Relaxed surfaces of Ba3SiO5 (I4/mcm)

Miller indices refer to the conventional cell with roughly a = 7.3 Å, c = 11.2 Å. A slab's termination, or an adsorbate's site, needn't be the most stable one. Unless it was free, the lattice is the bulk crystal's, which may come from another functional.

A (112) slab (18 Ba, 30 O and 6 Si atoms), relaxed in r2SCAN:
54
Lattice="7.6423 0 0 0 10.3224 0 0 0 27.2191" pbc="T T F"
Ba 5.599 0.69 8.188
Ba 0.841 5.127 8.327
O 7.632 2.62 8.359
O 6.426 8.985 9.184
Ba 3.944 7.605 9.324
O 6.431 6.374 9.403
O 1.182 7.603 9.391
O 3.018 5.096 9.566
O 3.745 0.065 9.662
Si 7.246 7.734 9.822
Si 7.274 2.595 9.944
O 5.647 2.504 10.141
Ba 3 2.571 10.247
O 0.311 1.322 10.707
O 0.248 3.938 10.66
O 7.266 7.873 11.46
Ba 1.728 9.666 11.515
Ba 5.597 5.071 11.644
Ba 5.582 0.017 11.839
Ba 1.736 5.872 11.793
O 4.04 7.662 11.994
O 3.2 3.872 12.818
O 3.106 1.262 12.931
Ba 0.512 2.547 13.164
O 5.463 2.515 13.376
O 0 0 13.61
Si 3.844 2.573 13.591
O 0 5.161 13.61
Si 3.798 7.749 13.628
O 2.179 7.808 13.843
Ba 7.13 7.775 14.055
O 4.536 9.061 14.288
O 4.442 6.45 14.401
O 3.603 2.661 15.225
Ba 5.907 4.451 15.427
Ba 2.06 10.305 15.38
Ba 2.045 5.251 15.575
Ba 5.914 0.657 15.704
O 0.377 2.449 15.759
O 7.331 9 16.512
O 7.395 6.384 16.56
Ba 4.642 7.751 16.972
O 1.995 7.819 17.078
Si 0.368 7.727 17.276
Si 0.396 2.588 17.397
O 3.897 10.257 17.557
O 4.624 5.227 17.653
O 6.46 2.719 17.828
O 1.212 3.948 17.816
Ba 3.699 2.718 17.895
O 1.216 1.338 18.035
Ba 6.801 5.195 18.892
O 0.01 7.702 18.861
Ba 2.043 9.632 19.031

A (100) slab (18 Ba, 30 O and 6 Si atoms), relaxed in r2SCAN:
54
Lattice="7.2991 0 0 0 11.2722 0 0 0 25.7621" pbc="T T F"
Ba 2.522 0 8.063
Ba 4.778 5.636 8.063
O 4.816 2.082 8.434
O 2.483 3.554 8.434
O 2.483 7.718 8.434
O 4.816 9.191 8.434
O 0.425 0 9.166
O 6.874 5.636 9.166
Ba 0 2.818 9.336
Si 3.65 2.818 9.301
Ba 0 8.454 9.336
Si 3.65 8.454 9.301
O 2.952 1.65 10.229
O 4.347 3.986 10.229
O 4.347 7.287 10.229
O 2.952 9.622 10.229
Ba 5.168 0 10.408
Ba 2.131 5.636 10.408
Ba 1.455 0 11.641
Ba 5.844 5.636 11.641
O 6.377 1.859 11.924
O 0.922 3.777 11.924
O 0.922 7.495 11.924
O 6.377 9.413 11.924
O 3.65 0 12.881
Si 0 2.818 12.881
Ba 3.65 2.818 12.881
O 3.65 5.636 12.881
Si 0 8.454 12.881
Ba 3.65 8.454 12.881
O 0.922 1.859 13.838
O 6.377 3.777 13.838
O 6.377 7.495 13.838
O 0.922 9.413 13.838
Ba 5.844 0 14.121
Ba 1.455 5.636 14.121
Ba 2.131 0 15.354
Ba 5.168 5.636 15.354
O 4.347 1.65 15.533
O 2.952 3.986 15.533
O 2.952 7.287 15.533
O 4.347 9.622 15.533
Ba 0 2.818 16.426
Ba 0 8.454 16.426
Si 3.65 2.818 16.461
Si 3.65 8.454 16.461
O 6.874 0 16.596
O 0.425 5.636 16.596
O 2.483 2.082 17.328
O 4.816 3.554 17.328
O 4.816 7.718 17.328
O 2.483 9.191 17.328
Ba 4.778 0 17.699
Ba 2.522 5.636 17.699

A (101) slab (24 Ba, 40 O and 8 Si atoms), relaxed in r2SCAN with the first 30 atoms held:
72
Lattice="7.6423 0 0 -0.6709 12.826 0 0 0 28.0535" pbc="T T F"
Ba 5.899 2.463 12.081
Ba 1.743 8.876 12.081
O 4.547 4.78 12.251
O 0.39 11.193 12.251
Ba 2.078 3.024 12.495
Si 3.821 6.231 12.495
Ba 5.564 9.437 12.495
Si -0.335 12.644 12.495
O 2.209 6.051 12.739
O 5.694 12.464 12.739
Ba 7.171 5.925 12.909
Ba 3.015 12.338 12.909
O 1.061 0.48 13.809
O 4.547 6.893 13.809
O 4.157 1.895 14.027
O 0 8.308 14.027
O 7.252 3.31 14.244
O 3.095 9.723 14.244
Ba 4.628 4.277 15.144
Ba 0.471 10.69 15.144
O 1.948 4.152 15.314
O 5.433 10.565 15.314
Ba 6.235 0.765 15.558
Si 0.335 3.971 15.558
Ba 2.078 7.178 15.558
Si 3.821 10.384 15.558
O 7.252 5.422 15.803
O 3.095 11.835 15.803
Ba 2.414 1.326 15.973
Ba 5.899 7.739 15.973
O 6.9 12.731 8.29
O 3.05 0.989 8.615
O 6.343 7.32 8.558
Ba 0.521 2.126 8.718
O 1.166 8.537 9.14
Ba 4.011 8.789 9.055
O 5.341 2.413 9.291
Ba 1.001 11.53 9.406
Si -0.428 8.309 9.522
Si 3.741 2.098 9.565
O 2.918 3.538 9.589
Ba 5.423 5.107 9.646
O 6.405 9.722 9.748
Ba 5.017 12.393 9.698
Ba 1.601 5.786 9.863
O -0.082 4.316 10.753
O 3.498 10.469 10.759
O -0.347 7.54 10.99
O 3.726 1.449 11.092
O 3.953 7.135 11.116
O 0.492 0.819 11.203
O 0.204 3.067 16.938
O 3.665 9.383 16.85
O 0.431 8.754 16.961
O 4.503 2.662 17.063
O 4.239 5.886 17.301
O -0.012 12.559 17.295
Ba 2.555 4.416 18.19
O 5.394 0.48 18.306
Ba 6.376 5.095 18.408
Ba 6.111 10.635 18.355
Si 4.585 1.893 18.532
O 1.239 6.665 18.465
Si 0.415 8.104 18.489
Ba 2.484 11.499 18.648
O 6.458 7.79 18.763
O 2.991 1.665 18.914
Ba 0.146 1.413 18.999
Ba 3.636 8.076 19.336
O 1.107 9.213 19.438
O 5.456 2.882 19.495
O 4.228 10.298 19.763

A (111) slab (30 Ba, 50 O and 10 Si atoms), relaxed in r2SCAN with the first 40 atoms held:
90
Lattice="10.3224 0 0 -5.1612 12.3976 0 0 0 29.0993" pbc="T T F"
O 0 5.124 12.203
O 5.161 5.124 12.203
Ba 0.698 11.323 12.203
Ba 4.464 11.323 12.203
O 2.581 2.929 12.593
O 2.581 9.109 12.633
Ba 7.742 4.834 12.838
O 1.268 0.593 12.967
O 3.893 0.593 12.967
Si 2.581 1.488 13.376
Si 7.742 1.488 13.376
Ba 0 7.687 13.376
Ba 5.161 7.687 13.376
O 6.429 2.383 13.786
O 9.054 2.383 13.786
Ba -2.581 10.539 13.915
O 2.581 6.264 14.12
O 7.742 0.047 14.16
Ba 0.698 4.05 14.55
Ba 4.464 4.05 14.55
O 0 10.249 14.55
O 5.161 10.249 14.55
O -2.581 8.054 14.939
O 2.581 1.836 14.98
Ba 2.581 9.959 15.184
O -1.268 5.718 15.313
O 6.429 5.718 15.313
Ba 0 0.414 15.723
Ba 5.161 0.414 15.723
Si -2.581 6.612 15.723
Si 2.581 6.612 15.723
O 1.268 7.507 16.133
O 3.893 7.507 16.133
Ba 7.742 3.266 16.262
O 2.581 5.171 16.507
O -2.581 11.389 16.466
O 0 2.976 16.896
O 5.161 2.976 16.896
Ba -0.698 9.175 16.896
Ba 5.859 9.175 16.896
O 7.477 5.182 8.174
O 6.995 2.439 8.669
Si 7.846 3.797 8.935
Ba 8.138 0.236 9.037
O -0.85 3.586 9
Ba 0.054 9.812 9.101
O -2.29 8.592 9.475
Ba -0.717 6.118 9.831
Ba 5.992 6.472 9.797
O -0.178 12.099 9.842
O 0.055 0.26 10.042
O 2.49 10.121 10.201
Ba -2.745 11.99 10.442
O 7.446 4.196 10.515
O 1.234 7.805 10.659
O 3.874 7.734 10.78
Ba 5.513 2.421 10.962
Si 2.583 8.696 11.027
Si -2.471 8.782 11.084
Ba -0.121 2.523 11.227
Ba 2.641 5.478 11.643
O -1.164 9.611 11.624
O -3.767 9.662 11.552
O -2.539 7.273 11.724
O 7.743 1.142 11.762
O -2.582 6.958 17.337
O 7.7 0.828 17.375
Ba 2.52 2.623 17.456
O 3.767 10.836 17.548
O 1.164 10.887 17.476
Ba 5.282 5.577 17.872
Si 2.471 11.716 18.015
Ba -0.352 5.679 18.137
Si -2.583 11.802 18.073
O 1.287 0.367 18.32
O 3.928 0.295 18.44
O 8.037 3.904 18.585
Ba 2.745 8.508 18.658
O -2.49 10.377 18.898
O 5.107 7.84 19.057
Ba 9.491 1.628 19.303
Ba 5.878 1.982 19.268
O 0.178 8.399 19.257
O 2.29 11.906 19.625
Ba -0.054 10.686 19.998
O 6.012 4.514 20.099
Ba -2.977 7.865 20.062
Si 7.638 4.303 20.165
O -1.834 5.661 20.431
O 8.007 2.919 20.925

A (211) slab (24 Ba, 40 O and 8 Si atoms), relaxed in r2SCAN with the first 27 atoms held:
72
Lattice="7.6423 0 0 -2.8147 12.5313 0 0 0 28.6188" pbc="T T F"
O -0.39 2.341 12.056
O -0.606 11.745 12.083
Ba 4.356 11.937 12.17
Ba 2.414 4.915 12.593
O 0.671 6.937 12.742
Ba -1.072 8.959 12.89
Ba 4.628 1.937 13.314
O 1.948 2.129 13.401
O 1.732 11.533 13.428
Si 0.335 2.406 13.526
Ba 2.749 8.671 13.526
O 0.175 3.893 14.198
O 5.218 7.02 14.171
O 4.828 10.406 14.309
O 7.252 1.259 14.448
O 4.653 4.386 14.421
Si 4.492 5.874 15.093
Ba -0.736 12.14 15.093
O 2.88 6.151 15.218
O 0.281 9.278 15.191
Ba 0.2 6.343 15.305
Ba 3.085 11.853 15.729
O 4.157 1.343 15.877
Ba 2.414 3.364 16.025
Ba 5.299 8.874 16.449
O 2.619 9.066 16.536
O 5.218 5.939 16.563
O 1.372 5.461 8.149
O 0.523 9.714 8.43
O 0.817 2.823 8.686
Ba -1.66 10.201 8.785
Si 0.513 4.39 9.004
Ba 3.818 5.174 8.986
O 6.511 4.586 9.088
O 3.782 8.201 9.07
Ba 2.56 10.585 9.199
Ba 6.138 1.938 9.553
O 4.779 12.357 9.703
Ba 0.957 7.51 9.83
Ba 2.054 1.64 10.53
O -1.589 7.735 10.467
Si 4.443 7.997 10.542
O 1.037 4.672 10.566
O 4.14 3.366 11.024
O 1.704 12.523 10.982
O 3.718 6.719 11.259
O 4.255 9.381 11.407
O 1.218 9.878 11.475
Ba 6.321 5.188 11.764
Si 0.982 11.41 11.956
Ba 6.194 3.13 16.505
Si 1.011 9.354 16.657
O 0.887 10.825 17.421
O 0.974 1.471 17.49
O -2.315 11.289 17.501
O 0.327 8.27 17.714
O 0.712 4.856 17.827
O 3.916 3.571 18.029
Ba 2.709 6.424 17.963
Si 0.333 0.202 18.291
O 6.352 0.333 18.481
Ba 3.767 0.972 18.473
Ba -1.321 6.228 18.941
Ba 3.171 10.299 19.041
O 4.954 8.735 19.127
Ba -0.783 10.174 19.44
Si 4.325 3.867 19.627
O 1.16 0.036 19.689
Ba 0.871 3.075 19.736
O 5.969 3.72 19.675
O 3.963 5.436 19.9
O 3.438 2.768 20.419

A (301) slab (30 Ba, 50 O and 10 Si atoms), relaxed in r2SCAN with the first 35 atoms held:
90
Lattice="7.2991 0 0 -3.6495 17.2977 0 0 0 28.732" pbc="T T F"
O 2.721 1.597 12.093
Ba 1.332 17.017 12.1
O 4.578 3.521 12.508
Ba 0 8.264 12.582
Si 3.65 8.264 12.582
O -2.721 13.007 12.657
O 2.721 14.931 13.072
Ba -2.318 16.809 13.064
O 0 11.018 13.177
Ba 2.318 5.228 13.289
O 4.578 7.106 13.282
O 2.721 9.03 13.697
O 6.371 1.218 13.846
Ba 0 13.773 13.771
Si 3.65 13.773 13.771
O 0.928 3.142 14.261
Ba 5.968 5.02 14.254
O 0 16.528 14.366
Ba 4.981 10.738 14.478
O 2.721 12.615 14.471
O -2.721 14.539 14.886
Si 0 1.985 14.961
Ba 3.65 1.985 14.961
O 0.928 6.728 15.035
Ba 1.332 10.529 15.443
O -0.928 8.652 15.45
O 3.65 4.739 15.555
O 0.928 0.827 15.66
Ba 2.318 16.247 15.668
O 6.371 2.751 16.075
Si 0 7.494 16.15
Ba 3.65 7.494 16.15
O -0.928 12.237 16.224
O 0.928 14.161 16.639
Ba -1.332 16.039 16.632
O 1.386 8.374 8.36
O -0.907 9.999 8.389
Ba 0.954 11.98 8.441
Ba 3.774 9.309 9.111
Si 0.067 8.935 9.152
O -1.151 13.885 9.265
O 3.164 11.657 9.453
Ba 2.606 0.183 9.577
O 1.069 15.499 9.572
Ba 1.356 6.04 9.73
O -0.795 7.632 9.718
Si -0.023 14.508 10.262
Ba 3.603 14.567 10.311
O 4.648 1.962 10.351
O 0.645 9.813 10.433
O -3.21 17.24 10.639
O 2.721 3.904 10.66
Ba 4.997 5.778 10.785
Ba -1.418 11.534 10.948
O 0.767 13.216 10.911
Si 3.664 2.75 11.38
O 2.749 7.432 11.444
O -0.774 15.413 11.414
Ba -0.026 2.543 11.6
O -0.083 5.307 11.65
O 4.549 9.378 11.789
Ba 2.227 11.294 11.975
O 3.661 10.454 16.669
O -0.938 6.33 16.812
Ba 1.423 4.46 16.913
O 4.272 0.482 17.038
O 0.967 8.284 17.2
Ba 3.637 13.088 17.209
Si 0.004 13 17.354
Ba 5.192 4.199 18.037
O 1.043 11.897 17.98
O 3.202 15.825 17.981
Ba -1.398 10.017 18.134
O 3.029 2.586 18.198
O 3.038 5.819 18.219
O -0.989 13.768 18.381
Si 3.732 1.13 18.467
Ba 0.158 1.155 18.53
O 4.255 8.059 18.928
O 2.617 0.054 18.993
O 0.354 3.891 19.19
Ba 1.104 15.585 19.225
Ba 2.1 9.704 19.298
O 5.019 1.192 19.455
Si 3.548 6.706 19.517
Ba -0.336 6.904 19.886
O -0.098 9.283 20.001
O 4.602 5.688 20.246
O 2.234 6.957 20.433
Ba 2.353 4.05 20.453

A (321) slab (36 Ba, 60 O and 12 Si atoms), relaxed in r2SCAN with the first 48 atoms held:
108
Lattice="7.6423 0 0 -2.1438 19.7193 0 0 0 29.3462" pbc="T T F"
Ba 5.299 9.849 12.249
O 2.619 10.053 12.304
O 5.889 15.004 12.287
Ba 2.078 0.486 12.383
Si 1.006 10.346 12.383
Ba 2.414 4.342 12.706
O 5.218 6.97 12.828
O 0.846 11.921 12.811
O 4.157 2.323 12.881
O 0.952 17.395 12.935
O 5.324 12.444 12.952
Ba 5.899 0.303 13.056
Ba 6.235 4.16 13.379
Si 5.163 14.019 13.379
O 0.281 9.361 13.476
O 3.551 14.312 13.459
Ba 0.871 14.516 13.514
O 0.671 5.996 13.878
Ba -1.673 17.196 14.241
O 1.061 2.632 14.279
O 3.29 17.4 14.296
Ba 2.749 7.833 14.376
Si 1.677 17.693 14.376
Ba 3.085 11.69 14.699
O 5.889 14.317 14.82
O 1.517 19.269 14.803
O 0.496 0.072 14.945
O 3.766 5.023 14.927
O 4.828 9.67 14.874
Ba 6.57 7.651 15.049
Si 0.335 1.647 15.372
Ba -0.736 11.507 15.372
O 6.365 1.94 15.451
Ba 3.685 2.144 15.507
O 0.952 16.708 15.469
O 1.342 13.344 15.87
Ba 1.142 4.825 16.234
O 6.104 5.028 16.289
O 1.732 9.98 16.272
Si 4.492 5.321 16.368
Ba 3.42 15.181 16.368
Ba 3.756 19.037 16.691
O 1.061 1.945 16.813
O 4.331 6.897 16.796
O 1.167 7.419 16.937
O 4.437 12.37 16.92
O 5.498 17.018 16.866
Ba -0.401 14.998 17.041
O 3.899 6.889 8.078
O 4.863 0.256 8.62
Ba 6.068 5.683 8.659
Ba 2.161 5.394 8.822
Ba 6.533 9.34 8.785
O 7.132 3.23 8.942
O 0.517 7.349 8.905
Ba 7.423 0.083 9.359
Ba 2.936 8.8 9.382
O 0.193 19.146 9.534
O 2.21 17.425 9.563
Si 1.841 19.015 9.586
O 4.83 10.942 9.8
Ba 4.533 2.374 10.222
O 1.89 2.908 10.267
Si 0.273 3.189 10.372
O 5.332 7.753 10.406
Ba -0.124 16.731 10.608
Ba -0.758 12.788 10.785
O 1.205 14.245 10.777
O 4.659 5.145 10.865
O 0.313 10.161 10.881
O 0.152 4.685 11.053
Ba 3.053 12.622 11.099
O 2.246 19.568 11.11
O 7.204 2.029 11.301
Si 4.514 6.687 11.383
O 2.91 7.024 11.38
O 5.449 18.318 11.507
Ba 0.228 7.176 11.64
Ba 3.461 16.694 11.621
Si 1.028 9.014 17.379
O -0.61 9.142 17.425
O 3.76 4.446 17.542
Ba -0.114 18.768 17.518
Ba 4.427 9.841 17.667
O 4.155 1.217 17.994
O -0.817 12.36 17.983
Ba 6.247 2.546 18.247
O 2.417 17.497 18.195
Si 5.259 12.731 18.339
Ba 1.808 12.414 18.499
O 1.899 14.893 18.533
Ba 6.681 6.73 18.577
O 5.091 14.322 18.564
O 5.142 19.662 18.649
O 0.776 5.185 18.829
O 1.844 9.086 18.784
Ba 2.689 6.64 18.958
Ba 2.241 2.532 19.178
Si 1.69 16.372 19.199
O 0.092 16.718 19.167
O 4.504 11.704 19.348
Ba 5.091 16.695 19.673
O 1.835 0.194 20.113
Si 0.184 0.338 20.179
O -0.108 1.958 20.286
Ba 2.315 19.113 20.547
O 2.446 16.631 20.604
O 4.854 19.09 21.159
